Relaxed structures: Pnma Pt2Ge3(001) on Pm-3m CuAu3(110)

2 cells of Pt2Ge3(001) on 5 of CuAu3(110), with [010] along [1-11]; the film is strained by +3.9% and −3.2% in the plane and +0.0% along its normal. The learned potential PET-MAD placed the film on the substrate, for up to three pairs of terminations. DFT then relaxed up to 6 Å on each side of the interface, with the rest of the substrate held and the rest of the film rigid, and the same atoms of each slab alone.

The interface (75 Au, 25 Cu, 48 Ge and 32 Pt atoms), relaxed in r2SCAN+rVV10:
180
Lattice="3.9988 5.6551 0 -11.9963 11.3102 0 0 0 38.4" pbc="T T F"
Au -1.998 4.301 6.593
Au 2.001 4.301 6.593
Au -5.997 7.015 6.589
Au -1.999 7.015 6.589
Au 2 7.015 6.589
Au -9.995 9.956 6.593
Au -5.997 9.956 6.593
Au -1.998 9.956 6.593
Au -9.996 12.67 6.589
Au -5.997 12.67 6.589
Cu 0 0.005 7.865
Au 0.001 2.829 7.899
Cu -3.999 5.66 7.865
Cu 0 5.66 7.865
Au -7.997 8.484 7.899
Au -3.998 8.484 7.899
Au 0 8.484 7.899
Cu -7.998 11.315 7.865
Cu -3.999 11.315 7.865
Au -7.997 14.139 7.899
Au -2 4.231 9.396
Au 1.998 4.231 9.396
Au -5.999 7.081 9.395
Au -2 7.081 9.395
Au 1.999 7.081 9.395
Au -9.998 9.886 9.396
Au -5.999 9.886 9.396
Au -2 9.886 9.396
Au -9.997 12.736 9.395
Au -5.999 12.736 9.395
Au 0 0.001 10.777
Cu -0.001 2.83 10.782
Au -3.998 5.656 10.777
Au 0 5.656 10.777
Cu -7.998 8.485 10.782
Cu -4 8.485 10.782
Cu -0.001 8.485 10.782
Au -7.997 11.312 10.777
Au -3.998 11.312 10.777
Cu -7.998 14.14 10.782
Au -1.999 4.241 12.204
Au 1.999 4.241 12.204
Au -5.998 7.069 12.204
Au -1.999 7.069 12.204
Au 1.999 7.069 12.204
Au -9.997 9.896 12.204
Au -5.998 9.896 12.204
Au -1.999 9.896 12.204
Au -9.997 12.724 12.204
Au -5.998 12.724 12.204
Cu 0 0 13.618
Au 0 2.828 13.618
Cu -3.999 5.655 13.618
Cu 0 5.655 13.618
Au -7.997 8.483 13.618
Au -3.999 8.483 13.618
Au 0 8.483 13.618
Cu -7.998 11.31 13.618
Cu -3.999 11.31 13.618
Au -7.998 14.138 13.618
Au -2.003 4.232 15.008
Au 1.993 4.199 15.017
Au 1.97 7.049 15
Au -6.006 7.061 14.997
Au -5.997 9.917 15.035
Au -10.003 12.692 15.021
Au -1.962 7.098 15.067
Au -10.018 9.856 15.097
Au -1.972 9.891 15.065
Au -6.011 12.73 15.091
Cu -3.996 8.52 16.307
Cu -0.059 2.775 16.421
Au -0.025 5.568 16.395
Au 3.943 5.63 16.378
Au -3.937 5.715 16.362
Cu -8.004 8.478 16.363
Au -8.027 11.284 16.427
Au -3.953 11.317 16.446
Cu 0.016 8.49 16.452
Cu -8.032 14.117 16.543
Au 1.897 7.019 17.803
Au -5.946 7.063 17.822
Au -2.064 4.19 17.89
Au 1.865 4.173 17.867
Au -1.793 9.899 17.923
Au -5.916 9.991 17.895
Au -10.073 12.724 17.881
Au -1.754 7.016 17.998
Au -10.164 9.926 18.008
Au -6.089 12.773 17.96
Au -3.895 8.488 18.919
Cu 3.836 5.587 19.031
Cu -3.865 5.67 18.984
Au -7.881 8.538 18.988
Cu -8.127 11.375 19.084
Au -0.16 2.699 19.231
Cu 0.054 5.571 19.249
Cu -4.054 11.531 19.204
Au 0.201 8.326 19.543
Au -8.347 14.221 19.475
Ge -2.618 10.11 20.543
Ge -9.469 10.016 20.592
Ge -6.558 12.495 20.55
Ge -4.326 7.059 20.919
Ge 2.908 6.549 20.994
Ge 0.564 4.018 21.2
Pt -1.971 7.802 21.337
Pt -6.845 10.161 21.316
Pt -4.307 4.673 21.366
Pt -4.474 13.364 21.512
Pt -1.712 3.156 21.816
Pt 0.563 6.368 21.756
Pt -8.915 12.145 21.768
Pt -7.193 14.578 21.962
Ge -4.504 10.93 22.11
Ge -6.151 8.035 22.191
Ge -2.025 5.545 22.523
Ge -11.271 11.418 22.476
Ge -9.605 14.333 22.521
Ge 0.026 8.437 22.897
Ge -5.201 5.393 23.605
Ge -2.882 8.116 23.604
Ge -7.603 10.832 23.595
Ge -5.433 13.607 23.756
Ge -0.689 2.785 24.054
Ge 1.272 5.692 24.077
Pt -9.958 10.295 24.361
Pt -3.553 10.326 24.413
Pt -7.855 13.191 24.36
Pt -5.286 7.731 24.467
Pt -0.391 0.503 24.887
Pt 1.626 3.375 24.881
Pt -2.941 5.994 24.933
Pt -0.837 8.987 25.078
Ge -5.869 9.961 25.221
Ge -3.627 12.669 25.262
Ge -0.545 6.553 25.636
Ge -2.392 3.712 25.653
Ge -10.007 12.406 25.83
Ge -8.007 15.234 25.83
Ge -9 9.805 26.584
Ge -7 12.633 26.584
Ge -4.525 7.165 26.755
Ge -2.526 9.993 26.755
Ge 0.708 3.812 27.192
Ge 2.708 6.639 27.192
Pt -4.116 4.811 27.401
Pt -2.117 7.639 27.401
Pt -6.631 10.364 27.524
Pt -4.632 13.192 27.524
Pt -1.612 3.281 28.012
Pt 0.387 6.109 28.012
Pt -9.103 11.874 28.053
Pt -7.103 14.701 28.053
Ge -6.29 8.06 28.294
Ge -4.291 10.888 28.294
Ge -11.514 11.419 28.706
Ge -9.515 14.247 28.706
Ge -1.985 5.559 28.858
Ge 0.015 8.386 28.858
Ge -4.989 5.354 29.666
Ge -2.99 8.182 29.666
Ge -7.554 10.781 29.929
Ge -5.555 13.609 29.929
Ge -0.735 2.853 30.373
Ge 1.264 5.681 30.373
Pt -9.974 10.345 30.425
Pt -7.974 13.172 30.425
Pt -5.338 7.631 30.531
Pt -3.338 10.458 30.531
Pt -0.38 0.514 30.983
Pt 1.62 3.342 30.983
Pt -2.901 6.102 31.06
Pt -0.901 8.93 31.06
Ge -5.6 9.927 31.193
Ge -3.6 12.754 31.193
Ge -2.616 3.79 31.717
Ge -0.617 6.618 31.717
Ge -9.941 12.352 31.799
Ge -7.942 15.18 31.799

The strained slab of Pnma Pt2Ge3(001) alone (48 Ge and 32 Pt atoms), relaxed in r2SCAN+rVV10:
80
Lattice="3.9988 5.6551 0 -11.9963 11.3102 0 0 0 25.6" pbc="T T F"
Ge -6.591 12.426 7.237
Ge -4.139 6.962 7.294
Ge -9.391 10.019 7.335
Ge -2.655 9.983 7.316
Ge 2.819 6.593 7.72
Ge 0.409 3.994 7.901
Pt -4.343 4.66 7.958
Pt -1.949 7.773 8.001
Pt -6.865 10.124 8.042
Pt -4.429 13.43 8.109
Pt 0.533 6.303 8.441
Pt -1.771 3.145 8.479
Ge -6.017 7.951 8.537
Pt -8.879 12.098 8.525
Pt -7.195 14.489 8.583
Ge -4.523 10.982 8.666
Ge -11.284 11.342 9.008
Ge -9.619 14.325 9.017
Ge -2.091 5.535 9.134
Ge -0.008 8.421 9.478
Ge -5.234 5.409 10.154
Ge -2.892 8.087 10.237
Ge -7.56 10.82 10.287
Ge -5.49 13.618 10.325
Ge -0.697 2.767 10.675
Ge 1.264 5.66 10.698
Pt -9.921 10.329 10.933
Pt -5.303 7.725 10.987
Pt -3.549 10.328 10.974
Pt -7.914 13.177 10.994
Pt 1.611 3.355 11.441
Pt -0.404 0.485 11.473
Pt -2.969 5.96 11.547
Pt -0.85 8.995 11.655
Ge -5.837 9.932 11.829
Ge -3.646 12.677 11.803
Ge -2.405 3.688 12.247
Ge -0.571 6.548 12.218
Ge -10.011 12.4 12.412
Ge -8.011 15.227 12.412
Ge -9.004 9.799 13.166
Ge -7.004 12.626 13.166
Ge -4.529 7.159 13.337
Ge -2.53 9.986 13.337
Ge 0.704 3.805 13.775
Ge 2.704 6.633 13.775
Pt -4.12 4.804 13.983
Pt -2.121 7.632 13.983
Pt -6.635 10.358 14.106
Pt -4.636 13.185 14.106
Pt -1.616 3.275 14.594
Pt 0.383 6.102 14.594
Pt -9.107 11.867 14.635
Pt -7.107 14.695 14.635
Ge -6.294 8.054 14.876
Ge -4.294 10.881 14.876
Ge -11.518 11.412 15.288
Ge -9.519 14.24 15.288
Ge -1.989 5.552 15.44
Ge 0.011 8.379 15.44
Ge -4.993 5.348 16.248
Ge -2.994 8.175 16.248
Ge -7.558 10.774 16.511
Ge -5.559 13.602 16.511
Ge -0.739 2.846 16.955
Ge 1.26 5.674 16.955
Pt -9.978 10.338 17.007
Pt -7.978 13.165 17.007
Pt -5.342 7.624 17.113
Pt -3.342 10.451 17.113
Pt -0.384 0.508 17.565
Pt 1.616 3.335 17.565
Pt -2.904 6.096 17.642
Pt -0.905 8.923 17.642
Ge -5.604 9.92 17.775
Ge -3.604 12.748 17.775
Ge -2.62 3.784 18.299
Ge -0.621 6.611 18.299
Ge -9.945 12.345 18.381
Ge -7.946 15.173 18.381

The interface (75 Au, 25 Cu, 48 Ge and 32 Pt atoms), relaxed in r2SCAN+rVV10:
180
Lattice="3.9988 5.6551 0 -11.9963 11.3102 0 0 0 38.4" pbc="T T F"
Au 0.001 -0.001 6.524
Au -3.998 5.654 6.524
Au 0.001 5.654 6.524
Au -7.997 11.309 6.524
Au -3.998 11.309 6.524
Cu 0.001 2.828 6.67
Cu -7.996 8.483 6.67
Cu -3.998 8.483 6.67
Cu 0.001 8.483 6.67
Cu -7.996 14.139 6.67
Au -1.999 4.219 7.699
Au 2 4.219 7.699
Au -5.998 7.091 7.697
Au -1.999 7.091 7.697
Au 2 7.091 7.697
Au -9.996 9.874 7.699
Au -5.997 9.874 7.699
Au -1.999 9.874 7.699
Au -9.997 12.746 7.697
Au -5.998 12.746 7.697
Cu -4.004 5.656 9.243
Cu -0.005 5.656 9.243
Cu 3.994 5.656 9.243
Cu -8.003 11.311 9.243
Cu -4.004 11.311 9.243
Au 0 2.828 9.28
Au -7.998 8.483 9.28
Au -3.999 8.483 9.28
Au 0 8.483 9.28
Au -7.998 14.138 9.28
Au -2 4.251 10.619
Au 1.999 4.251 10.619
Au -5.999 7.057 10.618
Au -2 7.057 10.618
Au 1.999 7.057 10.618
Au -9.998 9.906 10.619
Au -5.999 9.906 10.619
Au -2 9.906 10.619
Au -9.998 12.712 10.618
Au -5.999 12.712 10.618
Au 0 0 12.042
Cu 0 2.828 12.042
Au -3.999 5.655 12.042
Au 0 5.655 12.042
Cu -7.997 8.483 12.042
Cu -3.999 8.483 12.042
Cu 0 8.483 12.042
Au -7.998 11.31 12.042
Au -3.999 11.31 12.042
Cu -7.998 14.138 12.042
Au -1.999 4.241 13.456
Au 1.999 4.241 13.456
Au -5.998 7.069 13.456
Au -1.999 7.069 13.456
Au 1.999 7.069 13.456
Au -9.997 9.896 13.456
Au -5.998 9.896 13.456
Au -1.999 9.896 13.456
Au -9.997 12.724 13.456
Au -5.998 12.724 13.456
Cu -3.993 5.658 14.781
Au -7.998 8.515 14.809
Au 0.025 8.503 14.814
Cu -11.981 11.3 14.836
Au 0.033 2.799 14.877
Cu -0.006 5.588 14.911
Au -4.014 8.431 14.922
Cu -7.987 11.321 14.901
Cu -4.008 11.274 14.869
Au -8.009 14.158 14.857
Au -1.868 7.019 16.249
Au 1.996 6.957 16.167
Au -2.014 9.88 16.222
Au -5.979 12.697 16.231
Au -6.141 7.116 16.333
Au -9.982 9.932 16.26
Au -5.981 9.904 16.335
Au -1.91 4.152 16.358
Au 1.939 4.212 16.37
Au -9.916 12.737 16.354
Au -4.023 5.802 17.402
Cu 0.119 8.245 17.483
Cu -8.093 8.65 17.514
Au -11.939 11.322 17.622
Cu -7.9 14.114 17.634
Cu 0.088 2.78 17.765
Cu -4.101 8.496 17.781
Au -3.944 11.169 17.752
Au -7.963 11.343 17.807
Au -0.104 5.484 18.01
Au 2.041 7.093 18.871
Au -1.443 9.666 18.892
Au -5.827 12.877 18.975
Au -2.2 7.034 19.138
Au -10.063 9.93 19.146
Au 2.446 4.096 19.19
Au -2.558 4.233 19.195
Au -6.593 7.453 19.194
Au -10.086 12.753 19.298
Au -5.985 10.135 19.416
Ge -4.243 8.12 20.309
Ge 0.217 5.497 20.577
Ge -2.546 11.046 20.667
Ge -1.316 2.655 20.909
Ge -8.181 10.63 20.883
Ge -6.527 13.51 21.263
Pt 0.992 3.275 21.416
Pt -3.826 5.751 21.366
Pt 2.568 5.846 21.406
Pt -1.61 8.775 21.507
Pt -4.338 9.986 21.94
Pt -10.497 10.221 21.9
Pt -8.833 12.777 21.854
Pt -6.134 7.423 21.997
Ge -3.304 3.531 22.192
Ge -1.527 6.421 22.171
Ge -4.593 12.461 22.519
Ge -6.709 9.709 22.64
Ge 0.697 1.079 22.658
Ge -8.837 15.157 22.751
Ge 1.708 6.532 23.616
Ge 0.12 3.623 23.708
Ge -4.622 6.272 23.662
Ge -2.549 9.114 23.747
Ge -9.706 9.578 24.13
Ge -7.902 12.424 24.123
Pt -4.947 8.63 24.4
Pt -3.04 11.48 24.39
Pt -2.386 3.209 24.489
Pt -0.634 5.827 24.473
Pt -5.571 12.911 24.916
Pt -0.099 1.47 25.01
Pt 2.185 4.48 25.035
Pt -7.423 10.171 24.973
Ge -2.927 5.425 25.291
Ge -0.734 8.173 25.275
Ge -9.67 13.37 25.667
Ge -7.424 16.165 25.69
Ge -7.091 7.883 25.872
Ge -5.092 10.71 25.872
Ge -4.084 8.109 26.626
Ge -2.085 10.937 26.626
Ge -1.609 2.642 26.797
Ge 0.39 5.469 26.797
Ge -8.372 10.598 27.234
Ge -6.373 13.426 27.234
Pt 0.799 3.115 27.443
Pt 2.798 5.943 27.443
Pt -3.715 5.841 27.566
Pt -1.716 8.668 27.566
Pt -6.187 7.35 28.095
Pt -4.187 10.178 28.095
Pt -8.693 12.895 28.054
Pt -6.694 15.723 28.054
Ge -3.374 3.537 28.336
Ge -1.375 6.364 28.336
Ge -6.599 9.723 28.748
Ge -4.599 12.551 28.748
Ge -11.065 12.345 28.9
Ge -9.066 15.173 28.9
Ge -0.074 3.658 29.707
Ge 1.926 6.486 29.707
Ge -4.638 6.257 29.971
Ge -2.639 9.085 29.971
Ge -9.816 9.64 30.415
Ge -7.816 12.467 30.415
Pt -5.059 8.649 30.467
Pt -3.059 11.476 30.467
Pt -2.422 3.107 30.573
Pt -0.423 5.934 30.573
Pt -7.461 10.128 31.025
Pt -5.461 12.956 31.025
Pt 0.015 1.579 31.102
Pt 2.015 4.406 31.102
Ge -2.684 5.403 31.235
Ge -0.685 8.231 31.235
Ge -7.026 7.829 31.841
Ge -5.026 10.656 31.841
Ge -9.697 13.404 31.759
Ge -7.698 16.232 31.759

The interface (75 Au, 25 Cu, 48 Ge and 32 Pt atoms), relaxed in r2SCAN+rVV10:
180
Lattice="3.9988 5.6551 0 -11.9963 11.3102 0 0 0 40.32" pbc="T T F"
Au -1.996 4.532 7.231
Au 2.003 4.532 7.231
Au -9.993 10.187 7.231
Au -5.995 10.187 7.231
Au -1.996 10.187 7.231
Au 0.003 2.819 8.326
Au -7.995 8.474 8.326
Au -3.996 8.474 8.326
Au 0.003 8.474 8.326
Au -7.995 14.129 8.326
Cu -3.995 5.654 8.459
Cu 0.003 5.654 8.459
Cu -11.993 11.309 8.459
Cu -7.994 11.309 8.459
Cu -3.996 11.309 8.459
Au -5.996 6.98 9.572
Au -1.998 6.98 9.572
Au 2.001 6.98 9.572
Au -9.995 12.635 9.572
Au -5.996 12.635 9.572
Au -2 4.126 9.903
Au 1.999 4.126 9.903
Au -9.997 9.781 9.903
Au -5.999 9.781 9.903
Au -2 9.781 9.903
Au 0.001 0.047 11.2
Cu 0 2.774 11.193
Au -3.998 5.702 11.2
Au 0.001 5.702 11.2
Cu -7.998 8.429 11.193
Cu -3.999 8.429 11.193
Cu 0 8.429 11.193
Au -7.997 11.357 11.2
Au -3.998 11.357 11.2
Cu -7.998 14.084 11.193
Au -1.999 4.241 12.617
Au 1.999 4.241 12.617
Au -5.998 7.069 12.617
Au -1.999 7.069 12.617
Au 1.999 7.069 12.617
Au -9.997 9.896 12.617
Au -5.998 9.896 12.617
Au -1.999 9.896 12.617
Au -9.997 12.724 12.617
Au -5.998 12.724 12.617
Cu 0 0 14.031
Au 0 2.828 14.031
Cu -3.999 5.655 14.031
Cu 0 5.655 14.031
Au -7.997 8.483 14.031
Au -3.999 8.483 14.031
Au 0 8.483 14.031
Cu -7.998 11.31 14.031
Cu -3.999 11.31 14.031
Au -7.998 14.138 14.031
Au 2.014 4.258 15.443
Au -6.017 7.067 15.423
Au -1.945 7.076 15.432
Au -2.019 9.883 15.397
Au -10.035 9.967 15.374
Au -6.003 12.743 15.426
Au -1.928 4.22 15.451
Au 1.993 7.074 15.454
Au -6.027 9.868 15.479
Au -10.023 12.787 15.501
Au -3.958 5.669 16.662
Cu -8.099 8.61 16.734
Au -4.045 11.221 16.79
Au -7.992 11.398 16.825
Au -0.025 0.066 16.892
Au 0.035 5.623 16.886
Cu 0.073 8.535 16.86
Cu -0.037 2.853 17.031
Cu -8.029 14.153 16.953
Cu -4.052 8.447 17.1
Au -9.96 9.883 18.118
Au -1.832 7.217 18.237
Au -6.38 7.339 18.167
Au -1.916 9.992 18.168
Au -5.901 12.82 18.221
Au 2.022 4.209 18.291
Au 1.954 7.174 18.341
Au -2.073 4.339 18.366
Au -5.971 9.997 18.49
Au -10.097 12.742 18.459
Cu -4.182 6.525 18.991
Cu -8.062 11.348 19.482
Cu -3.889 11.349 19.52
Cu -0.22 0.282 19.623
Cu 0.008 5.663 19.624
Au 0.021 8.495 19.849
Au -8.021 14.098 19.803
Au -0.092 2.919 19.962
Au -7.96 8.665 20.144
Au -3.504 8.705 20.149
Au -5.428 5.239 20.706
Au -10.183 10.496 20.698
Au -2.502 5.918 20.765
Au -6.082 12.26 20.879
Au 2.05 4.633 21.015
Ge -5.618 9.511 21.274
Ge -3.439 12.16 21.803
Ge -0.256 6.71 21.869
Ge -2.837 3.672 21.974
Ge -7.118 14.323 22.296
Pt -0.44 4.225 22.431
Pt -4.369 7.133 22.59
Pt 2.099 7.16 22.628
Ge -9.489 11.842 22.599
Pt -2.879 9.793 22.758
Pt -6.928 8.482 23.135
Pt -7.792 16.63 23.11
Pt -9.4 14.17 23.178
Pt -5.332 11.143 23.257
Ge -2.087 7.605 23.39
Ge -4.532 4.776 23.454
Ge 0.215 2.169 23.85
Ge -7.678 10.765 23.84
Ge 1.736 5.021 23.884
Ge -5.359 13.585 23.86
Ge -1.216 4.856 24.737
Ge -5.291 7.431 24.868
Ge 1.209 7.561 24.935
Ge -3.605 10.28 25.01
Ge -10.865 10.684 25.359
Ge -8.587 13.521 25.416
Pt -3.672 12.676 25.57
Pt -3.546 4.135 25.714
Pt -1.263 7.168 25.692
Pt -5.984 9.736 25.665
Pt -0.725 2.801 26.189
Pt 0.962 5.4 26.226
Pt -8.537 11.184 26.163
Pt -6.284 14.104 26.194
Ge -3.595 6.483 26.505
Ge -1.845 9.363 26.521
Ge 1.65 3.144 26.916
Ge 3.401 6.031 26.882
Ge -7.998 8.999 27.102
Ge -5.999 11.827 27.102
Ge -4.992 9.226 27.855
Ge -2.992 12.053 27.855
Ge -2.516 3.758 28.027
Ge -0.517 6.586 28.027
Ge -9.279 11.715 28.464
Ge -7.28 14.543 28.464
Pt -0.108 4.232 28.673
Pt 1.891 7.059 28.673
Pt -4.622 6.957 28.796
Pt -2.623 9.785 28.796
Pt -7.094 8.467 29.324
Pt -11.6 11.184 29.284
Pt -5.095 11.294 29.324
Pt -9.6 14.012 29.284
Ge -4.281 4.653 29.566
Ge -2.282 7.481 29.566
Ge -7.506 10.84 29.978
Ge -5.506 13.667 29.978
Ge 0.024 2.152 30.13
Ge 2.023 4.979 30.13
Ge -0.981 4.775 30.937
Ge 1.019 7.603 30.937
Ge -5.545 7.374 31.2
Ge -3.546 10.201 31.2
Ge -10.723 10.756 31.645
Ge -8.723 13.584 31.645
Pt -5.966 9.765 31.696
Pt -3.966 12.593 31.696
Pt -3.329 4.223 31.802
Pt -1.33 7.051 31.802
Pt -0.892 2.695 32.331
Pt 1.108 5.523 32.331
Pt -8.368 11.245 32.255
Pt -6.368 14.072 32.255
Ge -3.591 6.52 32.464
Ge -1.592 9.347 32.464
Ge 1.392 3.211 32.989
Ge 3.391 6.038 32.989
Ge -7.933 8.945 33.071
Ge -5.933 11.773 33.071
